Relaxed structures: Fm-3m YH2(111) on Fm-3m NdSb(100)

5 cells of YH2(111) on 3 of NdSb(100), with [1-21] along [001]; the film is strained by +4.4% and +0.4% in the plane and −0.6% along its normal. The learned potential PET-MAD placed the film on the substrate, for up to three pairs of terminations. DFT then relaxed up to 6 Å on each side of the interface, with the rest of the substrate held and the rest of the film rigid, and the same atoms of each slab alone.

The interface (40 H, 12 Nd, 12 Sb and 20 Y atoms), relaxed in r2SCAN+rVV10:
84
Lattice="4.5158 4.5158 0 -9.0317 4.5158 0 0 0 35.84" pbc="T T F"
Sb -0.003 0.017 6.581
Sb -4.519 4.532 6.581
Sb -0.003 4.532 6.581
Nd -2.258 2.276 6.736
Nd 2.258 2.276 6.736
Nd -2.258 6.792 6.736
Nd 0 0.011 9.896
Sb -2.262 2.27 9.912
Sb 2.254 2.27 9.912
Nd -4.516 4.527 9.896
Nd 0 4.527 9.896
Sb -2.262 6.786 9.912
Sb 0.013 0.023 13.048
Nd -2.239 2.289 13.108
Nd 2.274 2.282 13.101
Sb -4.486 4.547 13.076
Sb 0.015 4.551 13.079
Nd -2.232 6.807 13.11
Nd 0.012 0.017 16.118
Nd 0.098 4.519 16.158
Nd -4.523 4.606 16.152
Sb 2.293 2.293 16.399
Sb -2.265 2.327 16.714
Sb -2.197 6.771 16.701
H 0.538 3.736 18.474
H -5.276 5.035 18.473
H -4.637 8.89 18.516
Y 2.229 4.939 19.32
Y -7.657 5.862 19.325
Y -4.071 6.723 19.328
Y -4.956 3.046 19.363
Y -1.44 4.047 19.372
H -2.88 2.477 19.885
H -2.012 6.128 19.882
H -0.669 1.927 20.007
H -7.08 3.819 20.006
H -6.149 7.377 19.985
H -3.57 4.631 20.052
H 0.143 5.436 20.057
H 2.27 4.965 21.547
H -7.66 5.858 21.541
H -4.037 6.757 21.548
H -4.975 3.083 21.563
H -1.403 4.027 21.57
Y -0.69 1.939 22.307
Y -7.058 3.799 22.305
Y -3.491 4.66 22.348
Y 0.175 5.513 22.35
Y -6.141 7.377 22.264
H -2.83 2.549 22.993
H 0.81 3.462 23.025
H -5.539 5.298 23.025
H -1.939 6.171 22.992
H -4.619 8.898 23.013
H -0.718 1.963 24.528
H -7.04 3.769 24.528
H -3.428 4.673 24.528
H 0.185 5.576 24.528
H -6.137 7.382 24.528
Y -2.813 2.576 25.255
Y 0.799 3.48 25.255
Y -5.523 5.286 25.255
Y -1.91 6.189 25.255
Y -4.62 8.899 25.255
H -4.908 3.193 25.996
H -1.295 4.096 25.996
H 2.318 4.999 25.996
H -7.617 5.902 25.996
H -4.004 6.805 25.996
H -2.805 2.587 27.562
H 0.808 3.49 27.562
H -5.514 5.297 27.562
H -1.902 6.2 27.562
H -4.611 8.909 27.562
Y -4.895 3.199 28.188
Y -1.283 4.102 28.188
Y 2.33 5.005 28.188
Y -7.605 5.909 28.188
Y -3.992 6.812 28.188
H -0.673 2.002 29.085
H -6.995 3.808 29.085
H -3.383 4.712 29.085
H 0.23 5.615 29.085
H -6.092 7.421 29.085

The strained slab of Fm-3m YH2(111) alone (40 H and 20 Y atoms), relaxed in r2SCAN+rVV10:
60
Lattice="4.5158 4.5158 0 -9.0317 4.5158 0 0 0 24" pbc="T T F"
H -2.853 2.544 6.729
H 0.759 3.447 6.729
H -5.563 5.253 6.729
H -1.95 6.157 6.729
H -4.66 8.866 6.729
Y -4.954 3.151 7.646
Y -1.341 4.054 7.646
Y 2.272 4.958 7.646
Y -7.663 5.861 7.646
Y -4.051 6.764 7.646
H -0.72 1.966 8.222
H -7.042 3.772 8.222
H -3.43 4.676 8.222
H 0.183 5.579 8.222
H -6.139 7.385 8.222
H -4.937 3.168 9.808
H -1.324 4.071 9.808
H 2.289 4.974 9.808
H -7.646 5.877 9.808
H -4.033 6.781 9.808
Y -0.706 1.98 10.506
Y -7.028 3.787 10.506
Y -3.415 4.69 10.506
Y 0.198 5.593 10.506
Y -6.125 7.399 10.506
H -2.801 2.594 11.262
H 0.812 3.497 11.262
H -5.51 5.303 11.262
H -1.898 6.207 11.262
H -4.607 8.916 11.262
H -0.692 1.99 12.758
H -7.014 3.796 12.758
H -3.402 4.699 12.758
H 0.211 5.603 12.758
H -6.111 7.409 12.758
Y -2.788 2.603 13.486
Y 0.825 3.506 13.486
Y -5.497 5.313 13.486
Y -1.884 6.216 13.486
Y -4.594 8.925 13.486
H -4.881 3.22 14.227
H -1.269 4.123 14.227
H 2.344 5.026 14.227
H -7.591 5.929 14.227
H -3.978 6.832 14.227
H -2.779 2.614 15.792
H 0.834 3.517 15.792
H -5.488 5.323 15.792
H -1.876 6.227 15.792
H -4.585 8.936 15.792
Y -4.869 3.226 16.418
Y -1.257 4.129 16.418
Y 2.356 5.032 16.418
Y -7.579 5.936 16.418
Y -3.966 6.839 16.418
H -0.647 2.029 17.316
H -6.969 3.835 17.316
H -3.357 4.739 17.316
H 0.256 5.642 17.316
H -6.066 7.448 17.316
